Relaxed surfaces of MgTlGaS4 (I-4)

Miller indices refer to the conventional cell with roughly a = 5.7 Å, c = 10.2 Å. A slab's termination, or an adsorbate's site, needn't be the most stable one. Unless it was free, the lattice is the bulk crystal's, which may come from another functional.

A (112) slab (8 Ga, 8 Mg, 32 S and 8 Tl atoms), relaxed in r2SCAN+rVV10 with the first 14 atoms held:
56
Lattice="8.0793 0 0 0 13.1475 0 0 0 27.2689" pbc="T T F"
Tl 0 2.482 12.833
Mg 4.04 2.482 12.833
Ga 6.059 5.769 12.833
Tl 0 9.056 12.833
Mg 4.04 9.056 12.833
Ga 6.059 12.343 12.833
S 4.085 4.841 13.483
S 4.085 11.415 13.483
S 8.034 4.912 13.574
S 8.034 11.486 13.574
S 6.002 1.302 13.695
S 6.002 7.876 13.695
S 2.078 1.357 13.766
S 2.078 7.931 13.766
S 0.702 0.471 7.269
S 0.702 7.045 7.269
S 2.428 1.407 7.782
S 2.428 7.981 7.782
Mg 0.011 6.399 9.531
Mg 0.011 12.973 9.531
Ga 2.092 2.822 9.682
Tl 3.871 6.509 9.672
Ga 2.092 9.395 9.682
Tl 3.871 13.083 9.672
S 0.038 2.143 10.34
S 1.896 5.024 10.287
S 0.038 8.716 10.34
S 1.896 11.598 10.287
S 4.166 2.366 10.461
S 6.054 5.418 10.524
S 4.166 8.939 10.461
S 6.054 11.992 10.524
Ga 1.945 1.669 16.037
Tl 4.035 4.958 15.991
Mg 0 5.055 16.007
Ga 1.945 8.243 16.037
Tl 4.035 11.531 15.991
Mg 0 11.629 16.007
S 0.109 0.715 16.93
S 1.942 3.797 16.873
S 6.155 3.847 16.909
S 0.109 7.288 16.93
S 1.942 10.371 16.873
S 6.155 10.421 16.909
S 3.799 0.669 16.995
S 3.799 7.243 16.995
Mg 5.877 1.467 18.2
Mg 5.877 8.041 18.2
Ga 5.787 4.475 19.167
Ga 5.787 11.049 19.167
Tl 1.494 6.261 19.38
Tl 1.494 12.834 19.38
S 6.577 6.329 19.859
S 6.577 12.902 19.859
S 4.801 2.791 19.964
S 4.801 9.364 19.964

A (100) slab (4 Ga, 4 Mg, 16 S and 4 Tl atoms), relaxed in r2SCAN+rVV10:
28
Lattice="5.7129 0 0 0 10.3721 0 0 0 25.8438" pbc="T T F"
S 1.463 1.328 7.087
S 3.97 4.004 7.115
Ga 2.78 2.523 8.326
Mg 0.279 0.334 8.807
Tl 5.43 4.571 8.93
S 4.22 1.521 9.896
S 1.653 3.685 10.088
S 4.339 6.618 10.124
S 1.352 8.926 10.057
Tl 2.903 0.022 11.472
Mg 2.836 5.286 11.516
Ga 0.003 7.777 11.499
S 1.433 1.498 12.945
S 4.189 3.771 12.913
S 1.423 6.684 12.899
S 4.38 8.957 12.931
Mg 0.02 0.1 14.328
Ga 2.853 2.591 14.344
Tl 5.666 5.208 14.372
S 4.231 1.431 15.719
S 1.504 3.74 15.786
S 1.203 8.871 15.756
S 4.349 6.707 15.948
Tl 3.14 9.757 16.914
Mg 2.577 5.52 17.037
Ga 0.077 7.709 17.518
S 4.599 9.19 18.729
S 1.393 6.514 18.757

A (112) slab (12 Ga, 12 Mg, 48 S and 12 Tl atoms), relaxed in r2SCAN+rVV10 with the first 28 atoms held:
84
Lattice="8.0793 0 0 0 13.1475 0 0 0 33.6427" pbc="T T F"
S 6.002 1.302 13.695
S 6.002 7.876 13.695
S 2.078 1.357 13.766
S 2.078 7.931 13.766
Ga 2.02 1.678 16.02
Mg 0 4.965 16.02
Tl 4.04 4.965 16.02
Ga 2.02 8.252 16.02
Mg 0 11.539 16.02
Tl 4.04 11.539 16.02
S 0.045 0.75 16.67
S 0.045 7.323 16.67
S 3.995 0.821 16.761
S 3.995 7.394 16.761
S 1.962 3.784 16.882
S 1.962 10.358 16.882
S 6.117 3.84 16.953
S 6.117 10.413 16.953
Tl 0 0.873 19.206
Mg 4.04 0.873 19.206
Ga 6.059 4.16 19.206
Tl 0 7.447 19.206
Mg 4.04 7.447 19.206
Ga 6.059 10.734 19.206
S 4.085 3.232 19.856
S 8.034 3.303 19.948
S 4.085 9.806 19.856
S 8.034 9.877 19.948
S 0.725 0.585 7.258
S 0.725 7.159 7.258
S 2.442 1.523 7.798
S 2.442 8.097 7.798
Mg 0.011 6.485 9.505
Mg 0.011 13.059 9.505
Tl 3.853 0.026 9.663
Ga 2.084 2.903 9.726
Tl 3.853 6.6 9.663
Ga 2.084 9.477 9.726
S 1.885 5.112 10.284
S 1.885 11.686 10.284
S 0.029 2.21 10.359
S 6.039 5.47 10.45
S 0.029 8.783 10.359
S 6.039 12.044 10.45
S 4.129 2.421 10.549
S 4.129 8.995 10.549
Ga 6.032 5.804 12.737
Ga 6.032 12.377 12.737
Mg 4.045 2.525 12.942
Tl 8.072 2.504 12.862
Mg 4.045 9.098 12.942
Tl 8.072 9.078 12.862
S 4.063 4.895 13.471
S 7.995 4.941 13.538
S 4.063 11.469 13.471
S 7.995 11.515 13.538
S 5.999 6.263 20.086
S 5.999 12.837 20.086
S 2.078 6.377 20.223
S 2.078 12.951 20.223
Tl 4.021 3.374 22.367
Mg 8.074 3.476 22.383
Tl 4.021 9.947 22.367
Mg 8.074 10.049 22.383
Ga 1.931 0.106 22.486
Ga 1.931 6.68 22.486
S 1.931 2.237 23.298
S 6.145 2.273 23.292
S 0.09 5.703 23.338
S 1.931 8.811 23.298
S 6.145 8.846 23.292
S 0.09 12.277 23.338
S 3.794 5.655 23.394
S 3.794 12.228 23.394
Mg 5.877 6.451 24.594
Mg 5.877 13.024 24.594
Ga 5.773 2.888 25.552
Ga 5.773 9.462 25.552
Tl 1.467 4.657 25.793
Tl 1.467 11.231 25.793
S 4.789 1.201 26.347
S 6.557 4.737 26.264
S 4.789 7.775 26.347
S 6.557 11.31 26.264
